Relaxed surfaces of CuCo3Ni4Si16 (R-3m)

Miller indices refer to the conventional cell with roughly a = 7.6 Å, c = 18.6 Å. A slab's termination, or an adsorbate's site, needn't be the most stable one. Unless it was free, the lattice is the bulk crystal's, which may come from another functional.

A (0001) slab (6 Co, 2 Cu, 8 Ni and 32 Si atoms), relaxed in r2SCAN with the first 24 atoms held:
48
Lattice="7.5784 0 0 -3.7892 6.5631 0 0 0 24.9926" pbc="T T F"
Si 0 2.122 10.21
Si 3.789 2.188 10.212
Si -1.951 5.502 10.21
Si 1.951 5.502 10.21
Co 1.895 1.094 10.971
Co 5.684 1.094 10.971
Cu 0 4.375 10.971
Co 3.789 4.375 10.971
Si 0 0 11.729
Si 3.789 0.065 11.731
Si 1.951 3.249 11.731
Si 5.627 3.249 11.731
Si 1.879 1.085 13.261
Si 5.7 1.085 13.261
Si 0 4.375 13.325
Si 3.789 4.394 13.261
Ni 0 0 14.066
Ni 3.789 0 14.066
Ni -1.895 3.282 14.066
Ni 1.895 3.282 14.066
Si 3.789 2.188 14.808
Si 0 2.169 14.871
Si -1.911 5.478 14.871
Si 1.911 5.478 14.871
Si 0 0 7.212
Si 3.789 0.009 7.204
Si 1.902 3.277 7.204
Si 5.676 3.277 7.204
Ni 0 2.189 7.886
Ni 3.789 2.188 7.861
Ni -1.893 5.468 7.886
Ni 1.893 5.468 7.886
Si 0 4.375 8.591
Si 1.902 1.098 8.653
Si 5.676 1.098 8.653
Si 3.789 4.367 8.653
Si 0 0 16.401
Si -1.866 3.298 16.424
Si 1.866 3.298 16.424
Si 0 6.53 16.424
Co 0 2.19 17.124
Co -1.892 5.468 17.124
Co 1.892 5.468 17.124
Cu 3.789 2.188 17.261
Si 1.808 1.044 17.839
Si 5.77 1.044 17.839
Si 0 4.375 17.773
Si 3.789 4.475 17.839

A (10-11) slab (6 Co, 2 Cu, 8 Ni and 32 Si atoms), relaxed in r2SCAN with the first 24 atoms held:
48
Lattice="7.5784 0 0 -3.7892 6.5666 0 0 0 25.0097" pbc="T T F"
Si -1.911 3.31 10.218
Si 1.911 3.31 10.218
Si 0 6.553 10.194
Si 3.789 6.533 10.256
Ni 0 2.19 10.973
Ni 3.789 2.19 10.973
Co -1.895 5.473 10.973
Co 1.895 5.473 10.973
Si 1.911 1.07 11.727
Si 5.668 1.07 11.727
Si 0 4.414 11.689
Si 3.789 4.394 11.752
Si 0 2.161 13.283
Si 3.789 2.226 13.286
Si -1.951 5.472 13.258
Si 1.951 5.472 13.258
Ni 1.895 1.097 14.067
Ni 5.684 1.097 14.067
Cu 0 4.38 14.067
Co 3.789 4.38 14.067
Si 3.789 6.534 14.847
Si 3.789 0.033 14.851
Si 1.951 3.288 14.876
Si 5.627 3.288 14.876
Si 1.98 1.104 7.193
Si 5.599 1.104 7.193
Si 3.789 4.313 7.166
Si 0 4.415 7.257
Cu -3.789 6.566 7.753
Co 3.789 0 7.903
Ni -1.892 3.279 7.899
Ni 1.892 3.279 7.899
Si 0 2.196 8.634
Si 3.789 2.173 8.651
Si -1.873 5.475 8.659
Si 1.873 5.475 8.659
Si 1.887 1.112 16.429
Si 5.691 1.112 16.429
Si 3.789 4.371 16.396
Si 0 4.362 16.468
Ni 3.789 0.004 17.134
Co -1.893 3.283 17.131
Co 1.893 3.283 17.131
Ni 0 0.005 17.155
Si 0 2.219 17.809
Si 3.789 2.232 17.796
Si -1.904 5.441 17.822
Si 1.904 5.441 17.822

A (10-14) slab (9 Co, 3 Cu, 12 Ni and 48 Si atoms), relaxed in r2SCAN with the first 24 atoms held:
72
Lattice="7.5784 0 0 0 10.7196 0 0 0 23.6741" pbc="T T F"
Cu 0 0.004 10.891
Co 3.789 0.004 10.891
Si 1.951 1.363 10.862
Si 5.627 1.363 10.862
Si 1.879 4.014 10.861
Si 5.7 4.014 10.861
Ni 0 5.364 10.891
Ni 3.789 5.364 10.891
Si 1.879 6.715 10.922
Si 5.7 6.715 10.922
Si 1.951 9.365 10.921
Si 5.627 9.365 10.921
Si 3.789 1.312 12.772
Si 0 1.364 12.813
Ni 1.895 2.685 12.787
Ni 5.684 2.685 12.787
Si 3.789 4.007 12.761
Si 0 4.058 12.801
Si 0 6.714 12.8
Si 3.789 6.766 12.76
Co 1.895 8.045 12.787
Co 5.684 8.045 12.787
Si 0 9.324 12.813
Si 3.789 9.376 12.774
Cu 3.789 5.373 6.974
Si 1.83 6.824 7.039
Si 5.749 6.824 7.039
Si 1.908 1.43 7.083
Si 5.671 1.43 7.083
Si 1.833 3.894 7.067
Si 5.745 3.894 7.067
Co 0 5.372 7.113
Si 1.904 9.3 7.054
Si 5.675 9.3 7.054
Ni 0 10.717 7.109
Ni 3.789 10.711 7.117
Si 0 1.411 8.9
Si 0 4.027 8.93
Si 3.789 3.974 8.949
Si 0 6.655 8.937
Si 0 9.363 8.908
Si 3.789 1.36 8.969
Si 3.789 6.708 8.954
Si 3.789 9.409 8.977
Co 1.895 2.693 9.061
Co 5.684 2.693 9.061
Ni 1.893 8.035 9.062
Ni 5.685 8.035 9.062
Ni 0 0.017 14.6
Ni 3.789 0.022 14.618
Cu 3.789 5.348 14.615
Co 0 5.352 14.616
Si 1.831 6.719 14.696
Si 5.748 6.719 14.696
Si 1.905 9.388 14.689
Si 5.673 9.388 14.689
Si 1.903 1.37 14.779
Si 5.676 1.37 14.779
Si 1.826 3.983 14.785
Si 5.752 3.983 14.785
Ni 1.899 8.053 16.531
Ni 5.679 8.053 16.531
Si 0 1.28 16.612
Si 3.789 1.274 16.631
Co 1.894 2.679 16.583
Co 5.684 2.679 16.583
Si 0 4.098 16.617
Si 0 6.628 16.589
Si 3.789 6.637 16.621
Si 0 9.459 16.582
Si 3.789 9.477 16.609
Si 3.789 4.072 16.651

A (11-20) slab (9 Co, 3 Cu, 12 Ni and 48 Si atoms), relaxed in r2SCAN with the first 24 atoms held:
72
Lattice="7.5814 0 0 0.0062 10.7196 0 0 0 23.6694" pbc="T T F"
Si 3.822 1.35 10.932
Ni 1.897 2.68 10.916
Co 5.688 2.68 10.916
Si 3.823 4.001 10.859
Si 7.553 4.009 10.9
Si 0.035 6.71 10.9
Si 3.765 6.719 10.859
Co 1.9 8.04 10.916
Ni 5.691 8.04 10.916
Si 3.765 9.369 10.932
Si 7.552 1.359 10.972
Si 0.035 9.361 10.972
Co 0 0 12.81
Ni 3.791 0 12.81
Si 1.881 1.307 12.81
Si 5.7 1.349 12.81
Si 1.872 4.001 12.81
Si 5.715 3.959 12.81
Ni 0.003 5.36 12.81
Cu 3.794 5.36 12.81
Si 5.716 6.718 12.81
Si 1.873 6.761 12.81
Si 1.888 9.371 12.81
Si 5.706 9.413 12.81
Si 7.556 1.28 7.045
Si 0.032 9.44 7.045
Si 3.818 1.27 7.089
Ni 1.895 2.679 7.138
Co 5.688 2.678 7.149
Si 3.818 4.099 7.117
Si 7.559 4.103 7.099
Si 0.028 6.617 7.099
Si 3.77 6.621 7.117
Co 1.899 8.042 7.149
Ni 5.693 8.041 7.138
Si 3.77 9.449 7.089
Si 1.931 1.364 8.962
Si 5.65 1.416 8.972
Si 5.668 4.003 8.969
Si 1.917 4.053 8.96
Si 1.919 6.717 8.969
Si 5.67 6.666 8.96
Si 1.938 9.304 8.972
Si 5.656 9.355 8.962
Cu 0 0 9.078
Ni 3.791 0 9.099
Ni 0.003 5.36 9.095
Co 3.794 5.36 9.092
Ni 1.903 2.691 14.63
Co 5.689 2.69 14.649
Co 1.899 8.029 14.649
Ni 5.685 8.028 14.63
Si 3.823 1.361 14.726
Si 7.557 1.37 14.693
Si 0.03 9.35 14.693
Si 3.764 9.359 14.726
Si 3.826 4.021 14.84
Si 7.557 4.019 14.778
Si 0.031 6.701 14.778
Si 3.762 6.698 14.84
Ni 3.791 0 16.559
Si 1.935 1.457 16.621
Si 5.647 1.466 16.637
Si 1.911 3.945 16.64
Si 5.678 3.937 16.648
Ni 0.003 5.36 16.62
Co 3.794 5.36 16.622
Si 1.91 6.783 16.648
Si 5.677 6.774 16.64
Si 1.94 9.254 16.637
Si 5.653 9.263 16.621
Cu 0 0 16.674

A (20-25) slab (15 Co, 5 Cu, 20 Ni and 80 Si atoms), relaxed in r2SCAN with the first 48 atoms held:
120
Lattice="7.5784 0 0 -3.7892 16.5223 0 0 0 25.8767" pbc="T T F"
Si 3.789 0.039 10.799
Si -1.879 8.282 10.82
Si 1.879 8.282 10.82
Si 3.789 16.502 10.771
Ni 0 6.96 11.1
Ni 3.789 6.96 11.1
Ni -1.895 15.222 11.1
Ni 1.895 15.222 11.1
Si 1.879 5.639 11.38
Si 5.7 5.639 11.38
Si 0 13.941 11.429
Si 3.789 13.882 11.401
Si 1.951 3.059 11.989
Si 5.627 3.059 11.989
Si 3.789 11.297 12.012
Si 0 11.256 12.062
Cu 0 1.744 12.33
Co 3.789 1.744 12.33
Co -1.895 10.005 12.33
Co 1.895 10.005 12.33
Si 0 8.712 12.647
Si 3.789 8.754 12.597
Si 1.951 0.428 12.67
Si 5.627 0.428 12.67
Si 3.789 6.068 13.231
Si 0 6.128 13.259
Si -1.911 14.37 13.279
Si 1.911 14.37 13.279
Ni 1.895 4.788 13.559
Ni 5.684 4.788 13.559
Ni 0 13.049 13.559
Ni 3.789 13.049 13.559
Si -1.911 11.728 13.839
Si 1.911 11.728 13.839
Si 3.789 3.448 13.86
Si 0 3.508 13.888
Si -1.838 9.148 14.448
Si 1.838 9.148 14.448
Si 0 0.822 14.522
Si 3.789 0.864 14.471
Co 0 7.832 14.789
Cu 3.789 7.832 14.789
Co -1.895 16.093 14.789
Co 1.895 16.093 14.789
Si 1.838 6.517 15.13
Si 5.74 6.517 15.13
Si 0 14.843 15.057
Si 3.789 14.801 15.107
Si 1.843 7.299 7.223
Si 5.736 7.298 7.223
Si 0 15.501 7.256
Si 3.789 15.502 7.256
Cu 3.789 5.949 7.364
Co 0 6.019 7.494
Co -1.892 14.267 7.48
Co 1.893 14.267 7.481
Si 1.831 4.641 7.738
Si 5.747 4.641 7.738
Si 0 12.934 7.653
Si 3.789 12.939 7.729
Si 0 10.47 8.236
Si 1.906 2.223 8.305
Si 5.673 2.223 8.305
Si 3.789 10.513 8.312
Ni 0 0.866 8.637
Ni 3.79 0.865 8.622
Ni -1.894 9.137 8.628
Ni 1.895 9.137 8.628
Si 0 7.783 8.901
Si 3.789 7.819 8.895
Si -1.89 16.057 8.86
Si 1.891 16.057 8.86
Si 0 5.173 9.549
Si -1.96 13.459 9.518
Si 1.961 13.459 9.518
Si 3.789 5.133 9.581
Co 1.896 3.912 9.947
Co 5.683 3.912 9.947
Cu 0.001 12.169 9.939
Co 3.79 12.177 9.956
Si 0 2.635 10.089
Si 3.789 2.599 10.148
Si -1.955 10.839 10.171
Si 1.956 10.839 10.171
Si 0 12.203 15.736
Si 3.789 12.247 15.745
Si 1.899 3.963 15.769
Si 5.678 3.963 15.769
Ni 0 2.627 15.923
Ni 3.789 2.633 15.935
Ni -1.896 10.896 15.934
Ni 1.896 10.896 15.934
Si 1.9 1.347 16.285
Si 5.678 1.348 16.285
Si 0 9.587 16.311
Si 3.789 9.645 16.342
Si 0 6.963 16.971
Si -1.917 15.262 16.962
Si 1.916 15.262 16.962
Si 3.789 6.915 17.056
Co 1.893 5.664 17.249
Co 5.685 5.664 17.249
Co 3.789 13.937 17.267
Cu 0 13.849 17.397
Si 3.789 4.341 17.596
Si 0 4.35 17.584
Si -1.991 12.545 17.639
Si 1.991 12.545 17.639
Si 0 1.881 18.162
Si 3.789 1.888 18.157
Si -1.892 10.125 18.178
Si 1.891 10.125 18.178
Ni 1.892 0.562 18.373
Ni 5.686 0.562 18.373
Ni 0 8.814 18.403
Ni 3.789 8.799 18.388
Si 1.879 7.473 18.625
Si 5.7 7.473 18.625
Si 3.789 15.781 18.6
Si 0 15.83 18.689

A (21-31) slab (15 Co, 5 Cu, 20 Ni and 80 Si atoms), relaxed in r2SCAN with the first 48 atoms held:
120
Lattice="7.5814 0 0 -3.7815 16.5198 0 0 0 25.8838" pbc="T T F"
Si 0.035 6.962 10.827
Si -1.86 15.156 10.795
Si 1.878 15.198 10.805
Si 3.765 6.961 10.868
Cu 0 0 11.116
Ni 3.791 0 11.116
Ni -1.891 8.26 11.116
Co 1.9 8.26 11.116
Si 1.922 1.322 11.428
Si 5.66 1.364 11.438
Si 0.035 9.559 11.364
Si 3.765 9.558 11.406
Si 1.912 3.945 12.046
Si 5.676 3.904 12.036
Si -0.023 12.204 11.988
Si 3.828 12.186 12.025
Ni 0.003 5.217 12.346
Co 3.794 5.217 12.346
Co -1.888 13.477 12.346
Ni 1.903 13.477 12.346
Si 5.675 6.489 12.645
Si 1.912 6.53 12.655
Si 3.829 14.75 12.704
Si -0.022 14.767 12.666
Si -0.029 0.875 13.327
Si 3.822 0.876 13.286
Si -1.916 9.112 13.263
Si 1.927 9.07 13.254
Ni 1.897 2.174 13.575
Co 5.688 2.174 13.575
Cu 0.006 10.434 13.575
Ni 3.797 10.434 13.575
Si 3.823 3.473 13.823
Si -0.028 3.472 13.864
Si -1.915 11.797 13.896
Si 1.928 11.756 13.887
Si 3.765 6.118 14.446
Si 0.035 6.1 14.484
Si -1.9 14.338 14.495
Si 1.919 14.379 14.505
Co 1.9 7.391 14.804
Ni 5.691 7.391 14.804
Ni 0.009 15.651 14.804
Co 3.8 15.651 14.804
Si 1.881 0.403 15.104
Si 5.7 0.444 15.114
Si 3.765 8.681 15.125
Si 0.035 8.664 15.162
Si 3.772 8.028 7.224
Si 0.018 7.99 7.28
Si -1.898 16.177 7.28
Si 1.908 16.198 7.256
Co -0.002 0.938 7.496
Ni 3.785 0.964 7.499
Ni -1.895 9.241 7.533
Co 1.893 9.223 7.51
Si 1.875 2.274 7.725
Si 3.767 10.57 7.741
Si 5.701 2.268 7.751
Si 0.025 10.556 7.767
Si 1.835 4.692 8.275
Si 5.741 4.681 8.292
Si -0.033 13.001 8.342
Si 3.835 13.007 8.309
Cu 3.785 6.032 8.525
Ni 0 6.088 8.643
Ni 1.902 14.336 8.658
Co -1.888 14.364 8.662
Si 3.808 15.644 8.836
Si 5.698 7.425 8.907
Si 1.881 7.476 8.927
Si -0.003 15.646 8.893
Si -0.028 1.807 9.515
Si 3.818 1.798 9.568
Si 1.877 10.034 9.573
Si -1.869 10.082 9.597
Ni 1.892 3.053 9.972
Co 5.69 3.054 9.963
Co 0.006 11.313 9.976
Ni 3.793 11.312 9.971
Si 1.882 12.604 10.148
Si -0.025 4.361 10.172
Si 3.819 4.352 10.193
Si -1.872 12.64 10.161
Si 5.724 2.964 15.742
Si 1.862 3.001 15.754
Si -0.021 11.273 15.829
Si 3.823 11.275 15.779
Ni 0.005 4.344 15.937
Cu 3.79 4.334 15.965
Co -1.891 12.591 15.958
Ni 1.902 12.593 15.951
Si 5.725 5.625 16.336
Si -0.02 13.857 16.309
Si 3.824 13.862 16.292
Si 1.861 5.677 16.36
Si 3.802 0.006 16.986
Si 7.577 0.006 16.966
Si 1.891 8.22 17.003
Si -1.887 8.264 17.03
Ni 1.899 1.329 17.282
Co 5.692 1.298 17.275
Co 0.001 9.54 17.273
Ni 3.793 9.567 17.291
Si -0.036 2.655 17.613
Si -1.867 10.893 17.602
Si 1.871 10.874 17.619
Si 3.836 2.622 17.674
Si 0.027 5.093 18.194
Si 3.765 5.087 18.25
Si -1.848 13.333 18.158
Si 1.861 13.321 18.184
Co 1.898 6.421 18.422
Ni 5.685 6.402 18.402
Ni 0.011 14.692 18.384
Cu 3.795 14.64 18.524
Si 0.025 7.707 18.621
Si 3.772 7.693 18.646
Si -1.855 16.016 18.689
Si 1.872 16.033 18.657

A (10-17) slab (15 Co, 5 Cu, 20 Ni and 80 Si atoms), relaxed in r2SCAN with the first 48 atoms held:
120
Lattice="7.5784 0 0 -3.7892 16.5181 0 0 0 25.8793" pbc="T T F"
Si 0 5.19 10.77
Si 3.789 5.231 10.822
Si -1.838 13.453 10.817
Si 1.838 13.453 10.817
Ni 1.895 6.523 11.1
Ni 5.684 6.523 11.1
Co 0 14.782 11.1
Cu 3.789 14.782 11.1
Si 0 7.816 11.378
Si 3.789 7.856 11.429
Si -1.838 16.112 11.383
Si 1.838 16.112 11.383
Si 1.879 2.174 11.99
Si 5.7 2.174 11.99
Si 3.789 10.442 12.037
Si 0 10.502 12.01
Ni 0 3.481 12.33
Ni 3.789 3.481 12.33
Co -1.895 11.74 12.33
Co 1.895 11.74 12.33
Si 0 13.038 12.623
Si 3.789 12.979 12.649
Si 1.879 4.788 12.67
Si 5.7 4.788 12.67
Si 0 15.624 13.23
Si 1.951 7.369 13.277
Si 5.627 7.369 13.277
Si 3.789 15.665 13.282
Ni 1.895 0.439 13.56
Ni 5.684 0.439 13.56
Cu 0 8.698 13.56
Co 3.789 8.698 13.56
Si 3.789 1.731 13.838
Si -1.951 10.027 13.843
Si 1.951 10.027 13.843
Si 0 1.772 13.889
Si 0 4.357 14.497
Si 3.789 4.417 14.47
Si -1.879 12.607 14.45
Si 1.879 12.607 14.45
Co 1.895 5.656 14.79
Co 5.684 5.656 14.79
Ni 0 13.915 14.79
Ni 3.789 13.915 14.79
Si 0 6.894 15.109
Si 3.789 6.954 15.083
Si -1.879 15.222 15.13
Si 1.879 15.222 15.13
Si 3.789 6.298 7.216
Si -1.884 14.454 7.238
Si 1.884 14.454 7.238
Si 0 6.23 7.281
Co 1.889 7.496 7.487
Co 5.688 7.496 7.487
Ni 0 15.734 7.491
Ni 3.789 15.726 7.514
Si 1.9 0.545 7.749
Si 5.678 0.545 7.749
Si 0 8.815 7.709
Si 3.789 8.822 7.705
Si 1.804 2.974 8.289
Si 5.774 2.974 8.289
Si 0 11.244 8.294
Si 3.789 11.238 8.277
Cu 3.789 4.305 8.525
Co 0 4.38 8.64
Ni -1.892 12.589 8.629
Ni 1.891 12.589 8.629
Si 1.866 5.704 8.859
Si 5.712 5.704 8.859
Si 0 13.94 8.927
Si 3.789 13.89 8.855
Si -1.899 8.301 9.528
Si 1.899 8.301 9.528
Si 0 0.121 9.552
Si 3.789 0.06 9.581
Ni 3.789 9.57 9.949
Co 1.894 1.325 9.954
Co 5.684 1.325 9.954
Ni 0 9.568 9.965
Si 0 2.64 10.128
Si 3.789 2.594 10.138
Si -1.903 10.889 10.174
Si 1.902 10.889 10.174
Si 3.79 9.518 15.723
Si 1.833 1.25 15.773
Si 5.747 1.25 15.773
Si 0.001 9.553 15.783
Co 0 2.598 15.931
Cu 3.789 2.591 15.948
Ni -1.894 10.866 15.941
Ni 1.895 10.866 15.941
Si 1.833 3.894 16.297
Si 5.746 3.895 16.297
Si 3.789 12.133 16.318
Si 0 12.17 16.348
Si 1.901 6.501 16.96
Si 5.678 6.501 16.96
Si 0 14.763 17.001
Si 3.789 14.805 17.006
Ni 0 7.837 17.275
Ni 3.79 7.843 17.289
Co -1.897 16.067 17.252
Co 1.897 16.067 17.252
Si 3.789 0.841 17.64
Si 0 0.894 17.566
Si -1.903 9.176 17.622
Si 1.904 9.176 17.622
Si 0 3.364 18.138
Si 3.789 3.347 18.211
Si -1.828 11.585 18.191
Si 1.829 11.585 18.191
Ni 1.902 4.686 18.381
Ni 5.677 4.685 18.381
Co 0.001 12.949 18.405
Cu 3.789 12.883 18.531
Si 0 5.962 18.639
Si 3.789 5.972 18.641
Si -1.839 14.284 18.642
Si 1.84 14.285 18.643
